Relaxed structures from a DFT study of these cases:
- tetrakis(ethylmethylamido)hafnium adsorbed on a full inhibitor layer of trimethoxy(propyl)silane (bound by Si(nPr)(OMe)3 → SiC6H15O3* + ½ H2; 1.9 per nm²) on bare Ru(0001)
- the reaction Hf(NEtMe)4 → C12H31HfN4* + H* (by C-H scission; Hf(NEtMe)4 = tetrakis(ethylmethylamido)hafnium) at a full inhibitor layer of trimethoxy(propyl)silane (bound by Si(nPr)(OMe)3 → SiC6H15O3* + ½ H2; 1.9 per nm²) on bare Ru(0001)
- the reaction Hf(NEtMe)4 → Hf(NEtMe)3* + NEtMe* (Hf(NEtMe)4 = tetrakis(ethylmethylamido)hafnium) at a full inhibitor layer of trimethoxy(propyl)silane (bound by Si(nPr)(OMe)3 → SiC6H15O3* + ½ H2; 1.9 per nm²) on bare Ru(0001)
- the reaction [C6H15O3Si]* + Hf(NEtMe)4 → NEtMe* + [C6H15O3Si]Hf(NEtMe)3* (Hf(NEtMe)4 = tetrakis(ethylmethylamido)hafnium) at a full inhibitor layer of trimethoxy(propyl)silane (bound by Si(nPr)(OMe)3 → SiC6H15O3* + ½ H2; 1.9 per nm²) on bare Ru(0001)
- tetrakis(ethylmethylamido)hafnium adsorbed on a full inhibitor layer of trimethoxy(propyl)silane (bound by Si(nPr)(OMe)3 → SiC6H15O3* + ½ H2; 1.9 per nm²), less one molecule per cell, on bare Ru(0001)
- the reaction Hf(NEtMe)4 → C12H31HfN4* + H* (by C-H scission; Hf(NEtMe)4 = tetrakis(ethylmethylamido)hafnium) at a full inhibitor layer of trimethoxy(propyl)silane (bound by Si(nPr)(OMe)3 → SiC6H15O3* + ½ H2; 1.9 per nm²), less one molecule per cell, on bare Ru(0001)

They can include metastable forms and reference structures, such as a clean host or a free molecule. Learned potentials proposed many of the starting structures, and made any amorphous part.

A slab (C24H62HfN4O6Ru100Si2), relaxed in r2SCAN+rVV10 with the first 50 atoms held:
199
Lattice="13.485 0 0 -6.7425 11.6784 0 0 0 30" pbc="T T F"
Ru 0 1.557 6
Ru 2.697 1.557 6
Ru 5.394 1.557 6
Ru 8.091 1.557 6
Ru 10.788 1.557 6
Ru -1.349 3.893 6
Ru 1.348 3.893 6
Ru 4.045 3.893 6
Ru 6.742 3.893 6
Ru 9.439 3.893 6
Ru -2.697 6.229 6
Ru 0 6.229 6
Ru 2.697 6.229 6
Ru 5.394 6.229 6
Ru 8.091 6.229 6
Ru -4.046 8.564 6
Ru -1.349 8.564 6
Ru 1.348 8.564 6
Ru 4.045 8.564 6
Ru 6.742 8.564 6
Ru -5.394 10.9 6
Ru -2.697 10.9 6
Ru 0 10.9 6
Ru 2.697 10.9 6
Ru 5.394 10.9 6
Ru 1.348 0.779 8.126
Ru 4.045 0.779 8.126
Ru 6.742 0.779 8.126
Ru 9.439 0.779 8.126
Ru 12.136 0.779 8.126
Ru 0 3.114 8.126
Ru 2.697 3.114 8.126
Ru 5.394 3.114 8.126
Ru 8.091 3.114 8.126
Ru 10.788 3.114 8.126
Ru -1.349 5.45 8.126
Ru 1.348 5.45 8.126
Ru 4.045 5.45 8.126
Ru 6.742 5.45 8.126
Ru 9.439 5.45 8.126
Ru -2.697 7.786 8.126
Ru 0 7.786 8.126
Ru 2.697 7.786 8.126
Ru 5.394 7.786 8.126
Ru 8.091 7.786 8.126
Ru -4.046 10.121 8.126
Ru -1.349 10.121 8.126
Ru 1.348 10.121 8.126
Ru 4.045 10.121 8.126
Ru 6.742 10.121 8.126
Ru 2.688 1.558 10.239
Ru 4.043 3.892 10.236
Ru 6.741 3.889 10.247
Ru -2.688 6.228 10.247
Ru 2.697 6.233 10.246
Ru 5.396 6.233 10.234
Ru 8.094 6.243 10.244
Ru -1.356 8.568 10.244
Ru 4.04 8.563 10.238
Ru -2.703 10.887 10.237
Ru 5.4 10.903 10.233
Ru 0.004 1.557 10.259
Ru 5.405 1.552 10.263
Ru 8.088 1.55 10.262
Ru 10.788 1.562 10.262
Ru -1.344 3.898 10.252
Ru 1.346 3.901 10.256
Ru 9.442 3.895 10.254
Ru 0.002 6.221 10.263
Ru -4.065 8.57 10.286
Ru 1.344 8.569 10.257
Ru 6.759 8.574 10.262
Ru -5.396 10.883 10.267
Ru 0 10.906 10.263
Ru 2.684 10.91 10.272
Ru 1.352 0.807 12.266
Ru 4.038 0.801 12.27
Ru 9.465 0.829 12.344
Ru 12.141 0.808 12.273
Ru 0.021 3.087 12.33
Ru 2.714 3.108 12.267
Ru 5.359 3.142 12.288
Ru 8.102 3.141 12.274
Ru 10.792 3.132 12.28
Ru 6.727 5.419 12.273
Ru 9.441 5.421 12.289
Ru 1.406 5.463 12.341
Ru 4.066 5.452 12.273
Ru -2.688 7.794 12.273
Ru -0.001 7.803 12.281
Ru 2.722 7.785 12.268
Ru 5.349 7.764 12.257
Ru -1.347 10.105 12.274
Ru 1.341 10.108 12.344
Ru 4.034 10.102 12.265
Ru 6.73 0.814 12.395
Ru -1.343 5.463 12.383
Ru 6.67 10.15 12.441
Ru 8.071 7.715 12.459
Ru -4.009 10.136 12.468
H 4.078 0.633 14.317
H 12.065 0.613 14.411
H -1.826 7.704 14.408
H 4.04 10.302 14.37
H 2.326 0.746 14.501
H 6.659 5.503 14.498
H 9.084 5.464 14.452
H -0.11 7.489 14.541
C 6.673 1.004 14.595
H 7.216 3.102 14.62
C -1.247 5.656 14.555
H 5.809 7.051 14.62
N 7.924 7.212 14.648
H -1.7 9.788 14.581
O 1.424 10.254 14.643
N 6.144 10.363 14.621
H 0.309 0.548 14.712
O 9.571 0.897 14.667
H 5.499 2.813 14.68
O 1.547 5.525 14.68
H 4.814 8.718 14.678
N -3.705 10.508 14.68
H 2.221 2.665 14.787
H 2.368 8.446 14.797
Hf 7.998 9.354 14.841
C 3.203 0.25 14.91
H 5.835 0.379 14.921
H 10.978 2.375 14.919
O 0.224 3.173 14.936
H -2.184 5.239 14.936
H -3.518 6.927 14.899
C 4.857 9.776 14.931
C 12.851 0.095 15.018
H 3.317 6.5 14.985
C 6.688 6.511 14.979
C -1.075 7.119 14.953
C 6.465 2.44 15.083
H 9.303 2.926 15.095
C 9.046 6.385 15.094
Si 8.162 0.156 15.161
H 3.411 4.745 15.162
Si 0.167 4.797 15.236
C -2.596 9.779 15.239
C 9.994 2.109 15.319
C 2.793 5.624 15.375
H -2.88 8.74 15.389
C 1.417 2.655 15.534
C 1.855 9.154 15.455
H 1.224 1.648 15.878
H 0.989 8.668 15.898
H 4.593 9.902 15.987
H 6.579 6.335 16.056
H 2.524 9.496 16.244
H -2.298 10.168 16.213
C 3.447 0.694 16.348
H 3.546 1.78 16.376
H 10.053 1.937 16.396
H 1.72 3.25 16.4
H 2.611 5.722 16.447
C -1.126 7.474 16.445
C 12.57 0.377 16.489
C 9.006 5.917 16.547
C 6.482 2.685 16.595
H -1 8.545 16.607
H -0.823 1.45 16.663
H 8.217 5.187 16.729
H 6.101 8.422 16.706
O 8.429 0.063 16.794
H 11.56 0.088 16.785
H 4.372 0.295 16.763
H 6.185 3.715 16.819
H 9.955 5.435 16.791
O 0.35 4.915 16.883
H -2.084 7.186 16.885
H 2.623 0.394 16.996
H 7.479 2.522 17.013
H -0.34 6.964 16.999
N 7.992 9.334 16.96
H 5.794 2.02 17.119
H 6.548 11.527 17.116
H -1.51 4.026 17.248
H 8.867 6.764 17.223
H -0.227 10.991 17.191
C 6.776 8.751 17.5
H -3.595 9.899 17.594
C -0.563 4.268 17.749
C 0.722 11.226 17.692
C -4.527 9.533 18.023
H -0.133 3.335 18.13
H 6.987 7.864 18.122
H 6.196 9.45 18.122
H 1.097 10.308 18.155
H 7.262 0.282 18.475
H -4.282 8.564 18.5
H -0.78 4.924 18.595
H -5.246 11.466 18.731
C -4.962 10.491 19.135
H -5.811 10.103 19.699
H -4.141 10.642 19.84

A slab (C24H62HfN4O6Ru100Si2), relaxed in r2SCAN+rVV10 with the first 50 atoms held:
199
Lattice="13.485 0 0 -6.7425 11.6784 0 0 0 30" pbc="T T F"
Ru 0 1.557 6
Ru 2.697 1.557 6
Ru 5.394 1.557 6
Ru 8.091 1.557 6
Ru 10.788 1.557 6
Ru -1.349 3.893 6
Ru 1.348 3.893 6
Ru 4.045 3.893 6
Ru 6.742 3.893 6
Ru 9.439 3.893 6
Ru -2.697 6.229 6
Ru 0 6.229 6
Ru 2.697 6.229 6
Ru 5.394 6.229 6
Ru 8.091 6.229 6
Ru -4.046 8.564 6
Ru -1.349 8.564 6
Ru 1.348 8.564 6
Ru 4.045 8.564 6
Ru 6.742 8.564 6
Ru -5.394 10.9 6
Ru -2.697 10.9 6
Ru 0 10.9 6
Ru 2.697 10.9 6
Ru 5.394 10.9 6
Ru 1.348 0.779 8.126
Ru 4.045 0.779 8.126
Ru 6.742 0.779 8.126
Ru 9.439 0.779 8.126
Ru 12.136 0.779 8.126
Ru 0 3.114 8.126
Ru 2.697 3.114 8.126
Ru 5.394 3.114 8.126
Ru 8.091 3.114 8.126
Ru 10.788 3.114 8.126
Ru -1.349 5.45 8.126
Ru 1.348 5.45 8.126
Ru 4.045 5.45 8.126
Ru 6.742 5.45 8.126
Ru 9.439 5.45 8.126
Ru -2.697 7.786 8.126
Ru 0 7.786 8.126
Ru 2.697 7.786 8.126
Ru 5.394 7.786 8.126
Ru 8.091 7.786 8.126
Ru -4.046 10.121 8.126
Ru -1.349 10.121 8.126
Ru 1.348 10.121 8.126
Ru 4.045 10.121 8.126
Ru 6.742 10.121 8.126
Ru -1.352 3.888 10.24
Ru 6.74 3.886 10.245
Ru -2.711 6.239 10.242
Ru 0.017 6.231 10.238
Ru 2.695 6.227 10.224
Ru 5.389 6.23 10.241
Ru 8.087 6.236 10.227
Ru -1.357 8.564 10.239
Ru 1.344 8.563 10.249
Ru 4.041 8.565 10.239
Ru -2.707 10.896 10.245
Ru 5.402 10.897 10.246
Ru 5.399 1.544 10.255
Ru 8.091 1.545 10.268
Ru 0.007 1.557 10.274
Ru 2.688 1.557 10.27
Ru 10.793 1.557 10.257
Ru 1.354 3.906 10.254
Ru 4.037 3.892 10.25
Ru 9.438 3.886 10.252
Ru -4.067 8.57 10.27
Ru 6.76 8.572 10.267
Ru -5.397 10.887 10.285
Ru 0.003 10.905 10.27
Ru 2.688 10.903 10.273
Ru 1.342 0.794 12.298
Ru 4.052 0.789 12.277
Ru 9.489 0.811 12.343
Ru 12.149 0.801 12.288
Ru -0.003 3.106 12.311
Ru 5.385 3.126 12.265
Ru 8.106 3.127 12.276
Ru 10.804 3.121 12.281
Ru 6.699 5.418 12.273
Ru 9.453 5.411 12.282
Ru -1.379 5.471 12.257
Ru 4.042 5.471 12.272
Ru -2.679 7.786 12.263
Ru -0.014 7.79 12.27
Ru 2.696 7.751 12.276
Ru 5.347 7.756 12.258
Ru -1.345 10.103 12.279
Ru 1.348 10.096 12.337
Ru 4.04 10.098 12.271
Ru 6.743 0.817 12.404
Ru 2.711 3.116 12.355
Ru 1.295 5.445 12.363
Ru 8.089 7.692 12.455
Ru -4.003 10.131 12.474
Ru 6.693 10.143 12.462
C 0.439 4.971 14.341
H 9.395 5.443 14.323
H -0.066 3.96 14.374
H 6.856 5.316 14.392
H 4.113 10.173 14.421
H 6.302 3.147 14.537
H -1.553 5.847 14.459
H -0.244 7.012 14.536
H -1.492 10.192 14.507
H 4.016 0.538 14.585
H 12.359 0.515 14.631
H 2.273 0.561 14.625
C 6.84 1.058 14.595
N 8.049 7.068 14.611
H 4.873 8.558 14.567
O 1.463 10.187 14.597
O 9.665 0.792 14.683
H 7.985 2.902 14.74
O 2.778 3.447 14.7
H 5.945 6.827 14.671
N 6.219 10.188 14.696
N -3.612 10.326 14.697
H 2.265 8.299 14.801
H -2.314 8.66 14.838
H 9.885 2.849 14.928
C -0.546 6.015 14.898
C 6.859 6.297 14.939
H -3.372 6.963 14.879
Hf 8.076 9.182 14.859
C 4.92 9.588 14.931
H 5.898 0.658 14.987
H 4.502 2.401 15.03
H 4.691 4.167 15.021
C 9.24 6.321 15.016
C 3.14 0.066 15.077
C 7.011 2.506 15.07
C -2.335 9.726 15.07
Si 8.242 0.07 15.16
H 0.508 0.267 15.158
H 11.306 1.882 15.291
C 4.052 3.337 15.339
C 6.242 11.542 15.272
C 10.223 1.916 15.388
Si 1.894 4.694 15.38
C 1.699 9.022 15.396
O 2.811 6.015 15.669
H 0.739 8.575 15.666
H 6.811 6.031 16.001
H 4.641 9.59 15.992
H -2.103 9.858 16.136
H 0.893 2.287 16.244
H 2.253 9.291 16.297
H 9.938 1.87 16.441
H 3.931 3.358 16.426
C 9.242 5.719 16.415
C -0.717 6.114 16.416
H 8.52 4.909 16.514
C 3.155 0.354 16.572
C 6.851 2.726 16.578
H 10.228 5.297 16.609
H 3.116 1.428 16.738
H -1.464 6.874 16.664
H 6.195 8.158 16.711
C 5.808 11.652 16.729
H 6.683 3.781 16.817
H 3.76 7.382 16.845
O 1.735 11.607 16.792
O 1.577 4.14 16.912
H -1.041 5.169 16.855
H 4.441 5.748 16.932
C 3.508 6.319 16.864
H 0.221 6.394 16.901
H 4.747 11.441 16.87
H 5.991 2.164 16.955
N 8.106 9.02 16.973
H -4.464 11.585 17.042
H 12.719 0.991 17.081
H 7.727 2.39 17.136
C 0.796 2.976 17.091
H -2.694 11.653 17.072
H -0.264 3.231 17.204
H 9.034 6.475 17.171
H -0.281 11.238 17.208
H 6.397 10.977 17.351
C 6.917 8.377 17.503
H -3.454 9.535 17.557
H 2.903 6.105 17.748
C 0.707 11.213 17.683
H 1.125 2.459 17.996
H 7.148 7.418 17.998
C -4.357 9.113 17.998
H 0.891 10.197 18.045
H 6.379 8.992 18.241
H -4.077 8.103 18.355
H 7.432 0.213 18.538
H -5.072 10.937 18.959
C -4.738 9.934 19.233
H 7.948 9.458 19.803
H -3.876 10.031 19.898

A slab (C12H30O6Ru100Si2), relaxed in r2SCAN+rVV10 with the first 50 atoms held:
150
Lattice="13.485 0 0 -6.7425 11.6784 0 0 0 27.5" pbc="T T F"
Ru 0 1.557 6
Ru 2.697 1.557 6
Ru 5.394 1.557 6
Ru 8.091 1.557 6
Ru 10.788 1.557 6
Ru -1.349 3.893 6
Ru 1.348 3.893 6
Ru 4.045 3.893 6
Ru 6.742 3.893 6
Ru 9.439 3.893 6
Ru -2.697 6.229 6
Ru 0 6.229 6
Ru 2.697 6.229 6
Ru 5.394 6.229 6
Ru 8.091 6.229 6
Ru -4.046 8.564 6
Ru -1.349 8.564 6
Ru 1.348 8.564 6
Ru 4.045 8.564 6
Ru 6.742 8.564 6
Ru -5.394 10.9 6
Ru -2.697 10.9 6
Ru 0 10.9 6
Ru 2.697 10.9 6
Ru 5.394 10.9 6
Ru 1.348 0.779 8.126
Ru 4.045 0.779 8.126
Ru 6.742 0.779 8.126
Ru 9.439 0.779 8.126
Ru 12.136 0.779 8.126
Ru 0 3.114 8.126
Ru 2.697 3.114 8.126
Ru 5.394 3.114 8.126
Ru 8.091 3.114 8.126
Ru 10.788 3.114 8.126
Ru -1.349 5.45 8.126
Ru 1.348 5.45 8.126
Ru 4.045 5.45 8.126
Ru 6.742 5.45 8.126
Ru 9.439 5.45 8.126
Ru -2.697 7.786 8.126
Ru 0 7.786 8.126
Ru 2.697 7.786 8.126
Ru 5.394 7.786 8.126
Ru 8.091 7.786 8.126
Ru -4.046 10.121 8.126
Ru -1.349 10.121 8.126
Ru 1.348 10.121 8.126
Ru 4.045 10.121 8.126
Ru 6.742 10.121 8.126
Ru 5.399 1.554 10.242
Ru 6.743 3.897 10.249
Ru 0.009 6.239 10.241
Ru 2.699 6.231 10.239
Ru -4.05 8.562 10.249
Ru -1.355 8.563 10.246
Ru 4.044 8.568 10.245
Ru -2.695 10.898 10.246
Ru -0.003 1.557 10.262
Ru 2.69 1.551 10.253
Ru 8.09 1.553 10.255
Ru 10.789 1.563 10.259
Ru -1.355 3.885 10.25
Ru 1.354 3.895 10.252
Ru 4.047 3.9 10.278
Ru 9.441 3.895 10.255
Ru -2.711 6.234 10.254
Ru 5.394 6.226 10.258
Ru 8.085 6.228 10.256
Ru 1.349 8.56 10.258
Ru 6.741 8.562 10.252
Ru -5.396 10.902 10.251
Ru 0.002 10.903 10.25
Ru 2.696 10.906 10.266
Ru 5.391 10.902 10.252
Ru 1.339 0.736 12.3
Ru 4.029 0.74 12.274
Ru 9.475 0.797 12.349
Ru 12.157 0.771 12.301
Ru 0.008 3.129 12.333
Ru 2.734 3.063 12.327
Ru 5.415 3.118 12.293
Ru 10.782 3.131 12.292
Ru 8.115 3.156 12.289
Ru 1.288 5.432 12.347
Ru 9.416 5.449 12.31
Ru -1.378 5.482 12.293
Ru 4.035 5.481 12.339
Ru 6.759 5.461 12.302
Ru -2.712 7.807 12.302
Ru -0.015 7.798 12.277
Ru 2.691 7.787 12.283
Ru 5.402 7.805 12.298
Ru 8.086 7.787 12.303
Ru -4.046 10.123 12.303
Ru -1.377 10.09 12.289
Ru 1.342 10.094 12.335
Ru 4.083 10.098 12.287
Ru 6.739 10.122 12.309
Ru 6.716 0.795 12.35
C 0.581 4.6 14.241
H 0.379 3.468 14.254
H -1.243 5.905 14.264
C 6.567 0.904 14.512
H 5.516 2.806 14.476
O 9.437 0.801 14.633
O 2.918 3.086 14.571
O 3.525 5.638 14.553
O 1.315 10.139 14.574
H 5.691 0.288 14.77
H 7.242 2.95 14.8
H 2.77 8.693 14.846
H 11.423 1.245 14.862
C -0.592 5.286 14.949
H 3.337 1.126 14.981
C 6.364 2.327 15.028
H -2.024 3.676 14.981
Si 2.288 4.589 14.959
Si 8.039 0.041 15.117
H 4.961 6.995 15.092
H 1.636 1.565 15.204
H 1.097 8.2 15.215
C 2.667 1.909 15.345
H 5.424 5.297 15.322
C 1.823 9.012 15.299
H 4.253 11.254 15.293
C 10.671 0.618 15.35
C 4.609 6.017 15.428
H -0.212 6.076 15.611
C -1.535 4.35 15.694
H -2.319 4.915 16.201
H 1.988 9.281 16.343
H 10.533 0.923 16.388
H 2.87 2.117 16.398
H -1.011 3.74 16.432
C 6.042 2.436 16.52
H 4.255 6.058 16.456
O 2.324 4.777 16.592
O 1.5 11.612 16.749
H 5.249 1.737 16.794
H 5.713 3.443 16.787
H -0.258 10.506 17.038
H 6.924 2.198 17.118
H 0.931 3.359 17.243
C 1.411 4.291 17.556
C 0.518 11.039 17.6
H 0.631 5.03 17.756
H 6.78 0.14 18.193
H 1.004 10.332 18.276
H 1.958 4.105 18.481

A slab (C24H62HfN4O6Ru100Si2), relaxed in r2SCAN+rVV10 with the first 50 atoms held:
199
Lattice="13.485 0 0 -6.7425 11.6784 0 0 0 30" pbc="T T F"
Ru 0 1.557 6
Ru 2.697 1.557 6
Ru 5.394 1.557 6
Ru 8.091 1.557 6
Ru 10.788 1.557 6
Ru -1.349 3.893 6
Ru 1.348 3.893 6
Ru 4.045 3.893 6
Ru 6.742 3.893 6
Ru 9.439 3.893 6
Ru -2.697 6.229 6
Ru 0 6.229 6
Ru 2.697 6.229 6
Ru 5.394 6.229 6
Ru 8.091 6.229 6
Ru -4.046 8.564 6
Ru -1.349 8.564 6
Ru 1.348 8.564 6
Ru 4.045 8.564 6
Ru 6.742 8.564 6
Ru -5.394 10.9 6
Ru -2.697 10.9 6
Ru 0 10.9 6
Ru 2.697 10.9 6
Ru 5.394 10.9 6
Ru 1.348 0.779 8.126
Ru 4.045 0.779 8.126
Ru 6.742 0.779 8.126
Ru 9.439 0.779 8.126
Ru 12.136 0.779 8.126
Ru 0 3.114 8.126
Ru 2.697 3.114 8.126
Ru 5.394 3.114 8.126
Ru 8.091 3.114 8.126
Ru 10.788 3.114 8.126
Ru -1.349 5.45 8.126
Ru 1.348 5.45 8.126
Ru 4.045 5.45 8.126
Ru 6.742 5.45 8.126
Ru 9.439 5.45 8.126
Ru -2.697 7.786 8.126
Ru 0 7.786 8.126
Ru 2.697 7.786 8.126
Ru 5.394 7.786 8.126
Ru 8.091 7.786 8.126
Ru -4.046 10.121 8.126
Ru -1.349 10.121 8.126
Ru 1.348 10.121 8.126
Ru 4.045 10.121 8.126
Ru 6.742 10.121 8.126
Ru 2.706 1.556 10.241
Ru 5.402 1.55 10.247
Ru 4.043 3.887 10.241
Ru 6.74 3.892 10.246
Ru -2.687 6.225 10.245
Ru 2.693 6.234 10.247
Ru 5.395 6.234 10.234
Ru 8.092 6.24 10.245
Ru -1.354 8.558 10.228
Ru 4.038 8.563 10.236
Ru -2.697 10.898 10.239
Ru 5.399 10.905 10.231
Ru 0.001 1.56 10.272
Ru 8.091 1.551 10.257
Ru 10.792 1.562 10.261
Ru -1.343 3.9 10.251
Ru 1.342 3.898 10.262
Ru 9.44 3.898 10.255
Ru 0.002 6.221 10.262
Ru -4.068 8.558 10.278
Ru 1.345 8.572 10.257
Ru 6.756 8.574 10.262
Ru -5.404 10.891 10.258
Ru -0.005 10.905 10.26
Ru 2.683 10.913 10.266
Ru 1.366 0.826 12.29
Ru 9.479 0.832 12.339
Ru 12.137 0.805 12.278
Ru -0.005 3.107 12.327
Ru 2.72 3.134 12.275
Ru 5.356 3.146 12.29
Ru 8.097 3.143 12.271
Ru 10.793 3.142 12.277
Ru 6.721 5.418 12.271
Ru 9.44 5.427 12.289
Ru 1.401 5.46 12.347
Ru 4.061 5.452 12.273
Ru -2.689 7.795 12.264
Ru 0.005 7.813 12.276
Ru 2.717 7.788 12.268
Ru 5.347 7.765 12.255
Ru -1.342 10.064 12.278
Ru 1.356 10.115 12.347
Ru 4.025 10.105 12.258
Ru 3.957 0.79 12.388
Ru 6.779 0.847 12.424
Ru -1.346 5.481 12.394
Ru -4.034 10.096 12.381
Ru 6.648 10.144 12.443
Ru 8.066 7.713 12.458
H -1.384 11.672 13.176
H 1.989 0.727 14.231
C 3.056 0.381 14.313
H 12.019 0.574 14.399
H -1.901 7.813 14.398
H 3.991 10.21 14.43
H 6.687 5.52 14.527
H 9.089 5.517 14.494
H -0.18 7.611 14.534
H -1.755 9.952 14.513
N -3.788 10.617 14.51
C 6.856 1.146 14.607
H 5.72 2.976 14.612
H 7.44 3.237 14.649
C -1.29 5.76 14.563
H 5.802 7.047 14.62
H 4.805 8.643 14.648
N 6.096 10.323 14.615
O 9.712 0.928 14.679
H 2.008 2.701 14.743
O 1.506 5.531 14.679
N 7.913 7.253 14.665
O 1.49 10.333 14.659
H 0.239 0.505 14.808
Hf 7.985 9.402 14.82
H 6.006 0.548 14.934
H 11.129 2.401 14.934
H -2.226 5.336 14.938
H -3.529 6.999 14.906
C -1.142 7.23 14.943
H 2.267 8.449 14.853
C 4.834 9.69 14.945
C 12.768 0.046 15.039
H 9.456 2.983 14.974
O 0.059 3.246 15.023
H 3.295 6.478 14.966
C 6.688 6.533 14.995
C 6.655 2.584 15.067
C 9.046 6.446 15.12
Si 8.291 0.232 15.186
H 3.353 4.725 15.182
C -2.658 10.01 15.163
H 3.746 2.161 15.341
C 10.119 2.172 15.285
Si 0.1 4.88 15.271
C 2.753 5.62 15.374
H -2.916 8.989 15.447
C 3.628 1.098 15.531
C 1.265 2.684 15.543
C 1.809 9.21 15.492
H 4.617 0.733 15.779
H 1.08 1.666 15.868
H 0.897 8.81 15.928
H 4.613 9.762 16.015
H 6.57 6.373 16.074
H -2.372 10.534 16.077
H 2.494 9.502 16.289
H 3.006 0.947 16.424
H 10.112 2.064 16.372
H 1.64 3.244 16.404
H 2.572 5.744 16.444
C -1.205 7.604 16.43
C 12.4 0.292 16.497
C 6.577 2.818 16.578
C 9.031 6.014 16.584
H -1.095 8.681 16.577
H 11.355 0.067 16.711
H 12.561 1.346 16.727
O 8.538 0.133 16.819
H 6.312 3.857 16.795
H 8.218 5.325 16.811
H 9.965 5.492 16.806
H 6.234 8.4 16.806
O 0.324 5.038 16.908
H -2.164 7.314 16.867
N -5.439 9.481 16.931
H 5.817 2.182 17.038
H -0.416 7.111 16.995
H 7.532 2.6 17.063
H 6.298 11.375 17.147
H 8.956 6.882 17.244
H -0.209 11.423 17.28
H -1.053 3.561 17.443
H -3.584 10.257 17.463
C 6.917 8.812 17.554
C 0.793 11.382 17.724
C -0.584 4.472 17.834
C -4.51 9.945 17.944
H 0.987 10.354 18.045
H -1.374 5.187 18.088
H 1.529 0.307 18.193
H 7.24 7.969 18.189
H 6.31 9.475 18.188
H 7.545 0.353 18.602
H -4.241 9.106 18.613
H -0.041 4.215 18.746
C -5.003 11.107 18.809
H -5.91 10.856 19.361
H -4.239 11.381 19.54
